Relaxed surfaces of Y5S4Ga (Cmcm)

Miller indices refer to the conventional cell with roughly a = 3.9 Å, b = 54.6 Å, c = 3.9 Å. A slab's termination, or an adsorbate's site, needn't be the most stable one. Unless it was free, the lattice is the bulk crystal's, which may come from another functional.

A (010) slab with S8Y8 beyond the crystal's formula (2 Ga, 16 S and 18 Y atoms), relaxed in PBEsol:
36
Lattice="3.9019 0 0 0 3.9068 0 0 0 61.8739" pbc="T T F"
S 2.926 1.953 7.558
Y 0.975 0 7.898
Y 2.926 1.953 10.407
S 0.975 0 10.485
Y 0.975 0 13.149
S 2.926 1.953 13.176
S 0.975 0 15.868
Y 2.926 1.953 15.931
Y 0.975 0 18.595
S 2.926 1.953 18.629
S 0.975 0 21.336
Y 2.926 1.953 21.326
Y 0.975 0 24.074
S 2.926 1.953 24.074
S 0.975 0 26.731
Y 2.926 1.953 26.836
Y 0.975 0 29.382
Ga 2.926 1.953 30.098
Ga 0.975 1.953 31.776
Y 2.926 0 32.492
Y 0.975 1.953 35.038
S 2.926 0 35.143
Y 2.926 0 37.8
S 0.975 1.953 37.8
S 2.926 0 40.538
Y 0.975 1.953 40.548
S 0.975 1.953 43.245
Y 2.926 0 43.279
Y 0.975 1.953 45.943
S 2.926 0 46.006
Y 2.926 0 48.725
S 0.975 1.953 48.698
S 2.926 0 51.389
Y 0.975 1.953 51.467
Y 2.926 0 53.976
S 0.975 1.953 54.315

A (010) slab with S6Y6 beyond the crystal's formula (2 Ga, 14 S and 16 Y atoms), relaxed in PBEsol:
32
Lattice="3.9019 0 0 0 3.9068 0 0 0 56.3402" pbc="T T F"
S 0.975 0 7.493
Y 2.926 1.953 7.835
Y 0.975 0 10.329
S 2.926 1.953 10.434
S 0.975 0 13.101
Y 2.926 1.953 13.113
S 2.926 1.953 15.823
Y 0.975 0 15.856
Y 2.926 1.953 18.536
S 0.975 0 18.575
Y 0.975 0 21.296
S 2.926 1.953 21.308
S 0.975 0 23.955
Y 2.926 1.953 24.093
Y 0.975 0 26.615
Ga 2.926 1.953 27.328
Ga 0.975 1.953 29.012
Y 2.926 0 29.725
Y 0.975 1.953 32.247
S 2.926 0 32.385
Y 2.926 0 35.045
S 0.975 1.953 35.032
S 2.926 0 37.765
Y 0.975 1.953 37.804
Y 2.926 0 40.485
S 0.975 1.953 40.517
S 2.926 0 43.239
Y 0.975 1.953 43.227
S 0.975 1.953 45.906
Y 2.926 0 46.011
Y 0.975 1.953 48.505
S 2.926 0 48.847

A (010) slab with S2Y2 beyond the crystal's formula (2 Ga, 10 S and 12 Y atoms), relaxed in PBEsol:
24
Lattice="3.9019 0 0 0 3.9068 0 0 0 45.4097" pbc="T T F"
S 0.975 0 7.489
Y 2.926 1.953 7.832
Y 0.975 0 10.331
S 2.926 1.953 10.423
S 0.975 0 13.096
Y 2.926 1.953 13.09
Y 0.975 0 15.846
S 2.926 1.953 15.835
S 0.975 0 18.498
Y 2.926 1.953 18.598
Y 0.975 0 21.147
Ga 2.926 1.953 21.868
Ga 0.975 1.953 23.542
Y 2.926 0 24.263
Y 0.975 1.953 26.812
S 2.926 0 26.911
Y 2.926 0 29.564
S 0.975 1.953 29.575
S 2.926 0 32.314
Y 0.975 1.953 32.32
S 0.975 1.953 34.987
Y 2.926 0 35.079
Y 0.975 1.953 37.578
S 2.926 0 37.921

A (010) slab with GaY beyond the crystal's formula (4 Ga, 12 S and 16 Y atoms), relaxed in PBEsol:
32
Lattice="3.9019 0 0 0 3.9068 0 0 0 56.4266" pbc="T T F"
S 2.926 1.953 7.506
Y 0.975 0 7.766
S 0.975 0 10.327
Y 2.926 1.953 10.375
Y 0.975 0 12.96
Ga 2.926 1.953 13.683
Ga 0.975 1.953 15.361
Y 2.926 0 16.077
Y 0.975 1.953 18.607
S 2.926 0 18.735
Y 2.926 0 21.399
S 0.975 1.953 21.377
S 2.926 0 24.129
Y 0.975 1.953 24.129
S 0.975 1.953 26.846
Y 2.926 0 26.86
S 2.926 0 29.581
Y 0.975 1.953 29.567
Y 2.926 0 32.297
S 0.975 1.953 32.297
S 2.926 0 35.05
Y 0.975 1.953 35.028
S 0.975 1.953 37.691
Y 2.926 0 37.82
Y 0.975 1.953 40.349
Ga 2.926 0 41.066
Ga 0.975 0 42.744
Y 2.926 1.953 43.466
Y 0.975 0 46.051
S 2.926 1.953 46.1
Y 2.926 1.953 48.66
S 0.975 0 48.921

A (010) slab (2 Ga, 8 S and 10 Y atoms), relaxed in PBEsol:
20
Lattice="3.9019 0 0 0 3.9068 0 0 0 39.9736" pbc="T T F"
S 2.926 1.953 7.478
Y 0.975 0 7.809
Y 2.926 1.953 10.305
S 0.975 0 10.416
Y 0.975 0 13.107
S 2.926 1.953 13.114
S 0.975 0 15.769
Y 2.926 1.953 15.923
Y 0.975 0 18.434
Ga 2.926 1.953 19.139
Ga 0.975 1.953 20.835
Y 2.926 0 21.54
Y 0.975 1.953 24.05
S 2.926 0 24.205
Y 2.926 0 26.867
S 0.975 1.953 26.86
S 2.926 0 29.558
Y 0.975 1.953 29.669
Y 2.926 0 32.164
S 0.975 1.953 32.495

A (010) slab with GaS2Y3 beyond the crystal's formula (4 Ga, 14 S and 18 Y atoms), relaxed in PBEsol:
36
Lattice="3.9019 0 0 0 3.9068 0 0 0 61.8813" pbc="T T F"
S 0.975 1.953 7.509
Y 2.926 0 7.86
S 2.926 0 10.45
Y 0.975 1.953 10.37
Y 2.926 0 13.135
S 0.975 1.953 13.055
Y 0.975 1.953 15.704
Ga 2.926 0 16.421
Ga 0.975 0 18.095
Y 2.926 1.953 18.808
Y 0.975 0 21.335
S 2.926 1.953 21.465
S 0.975 0 24.105
Y 2.926 1.953 24.127
Y 0.975 0 26.858
S 2.926 1.953 26.857
S 0.975 0 29.574
Y 2.926 1.953 29.587
Y 0.975 0 32.294
S 2.926 1.953 32.308
S 0.975 0 35.024
Y 2.926 1.953 35.023
Y 0.975 0 37.755
S 2.926 1.953 37.776
S 0.975 0 40.417
Y 2.926 1.953 40.546
Y 0.975 0 43.074
Ga 2.926 1.953 43.787
Ga 0.975 1.953 45.46
Y 2.926 0 46.177
Y 0.975 1.953 48.747
S 2.926 0 48.826
S 0.975 1.953 51.431
Y 2.926 0 51.511
Y 0.975 1.953 54.021
S 2.926 0 54.372

A (010) slab with S4Y4 beyond the crystal's formula (2 Ga, 12 S and 14 Y atoms), relaxed in PBEsol:
28
Lattice="3.9019 0 0 0 3.9068 0 0 0 50.837" pbc="T T F"
S 2.926 0 7.476
Y 0.975 1.953 7.81
Y 2.926 0 10.315
S 0.975 1.953 10.408
S 2.926 0 13.08
Y 0.975 1.953 13.088
Y 2.926 0 15.824
S 0.975 1.953 15.805
Y 0.975 1.953 18.529
S 2.926 0 18.575
S 0.975 1.953 21.2
Y 2.926 0 21.345
Y 0.975 1.953 23.864
Ga 2.926 0 24.576
Ga 0.975 0 26.261
Y 2.926 1.953 26.973
Y 0.975 0 29.492
S 2.926 1.953 29.637
S 0.975 0 32.262
Y 2.926 1.953 32.308
Y 0.975 0 35.013
S 2.926 1.953 35.032
Y 2.926 1.953 37.749
S 0.975 0 37.757
S 2.926 1.953 40.429
Y 0.975 0 40.522
Y 2.926 1.953 43.027
S 0.975 0 43.361
